Relaxed structures: NaSr2CBr

In NaSr2CBr, every Na atom was replaced by Li, Cu or Ag. Each began in the structure of NaSr2CBr, and the atoms and the lattice relaxed within its symmetry.

CuSr2CBr (P4mm), held on the lattice of NaSr2CBr, relaxed in PBE (VASP):
{"group": "P4mm", "cell": {"a": 5.493, "c": 5.118}, "sites": [["Br", "1a", 0, 0, 0.0406], ["C", "1b", 0.5, 0.5, 0.6787], ["Cu", "1b", 0.5, 0.5, 0.3239], ["Sr", "2c", 0, 0.5, 0.7549]]}
